Relaxed surfaces of Zn3P4Be3 (Pm)

Miller indices refer to the conventional cell with roughly a = 3.8 Å, b = 3.8 Å, c = 11.2 Å, beta = 90.5°. A slab's termination, or an adsorbate's site, needn't be the most stable one. Unless it was free, the lattice is the bulk crystal's, which may come from another functional.

A (010) slab (18 Be, 24 P and 18 Zn atoms), relaxed in r2SCAN with the first 30 atoms held:
60
Lattice="3.8029 0 0 0.6413 22.3033 0 0 0 25.2526" pbc="T T F"
Be 1.502 2.486 10.741
P 0.305 4.321 10.741
Zn 2.188 5.71 10.741
Be 2.233 8.547 10.741
P 0.338 9.659 10.741
Be 1.822 13.637 10.741
P 0.626 15.473 10.741
Zn 2.509 16.862 10.741
Be 2.554 19.699 10.741
P 0.659 20.81 10.741
P 1.851 1.489 12.626
Zn 3.556 3.17 12.626
P 2.2 7.239 12.626
Be 0.299 8.333 12.626
Zn 4.007 11.144 12.626
P 2.171 12.641 12.626
Zn 3.877 14.321 12.626
P 2.521 18.391 12.626
Be 0.62 19.484 12.626
Zn 4.328 22.295 12.626
Be 1.502 2.486 14.512
P 0.305 4.321 14.512
Zn 2.188 5.71 14.512
Be 2.233 8.547 14.512
P 0.338 9.659 14.512
Be 1.822 13.637 14.512
P 0.626 15.473 14.512
Zn 2.509 16.862 14.512
Be 2.554 19.699 14.512
P 0.659 20.81 14.512
P 4.118 15.205 6.611
P 4.378 20.842 6.964
Be 2.191 14.312 7.14
Be 2.481 20.044 7.329
Zn 0.505 17.162 7.815
Zn 3.641 0.125 8.677
P 1.771 1.612 8.845
P 2.191 12.713 8.75
Zn 4.02 14.399 8.786
P 2.428 18.314 8.78
Be 0.591 19.751 8.808
Zn 3.623 2.986 8.916
P 2.206 7.214 8.933
Be 0.304 7.953 9.251
Zn 4.065 11.477 9.368
Zn 3.744 0.325 15.885
Be 0.625 19.105 16.002
Zn 3.944 14.137 16.337
P 2.526 18.365 16.32
Be 0.271 8.599 16.445
P 2.092 12.764 16.407
P 1.87 1.562 16.502
Zn 3.7 3.248 16.467
P 2.107 7.162 16.473
Zn 3.962 11.277 16.576
Zn 0.184 6.011 17.438
Be 2.16 8.892 17.924
Be 1.87 3.161 18.113
P 4.057 9.691 18.289
P 3.798 4.053 18.641
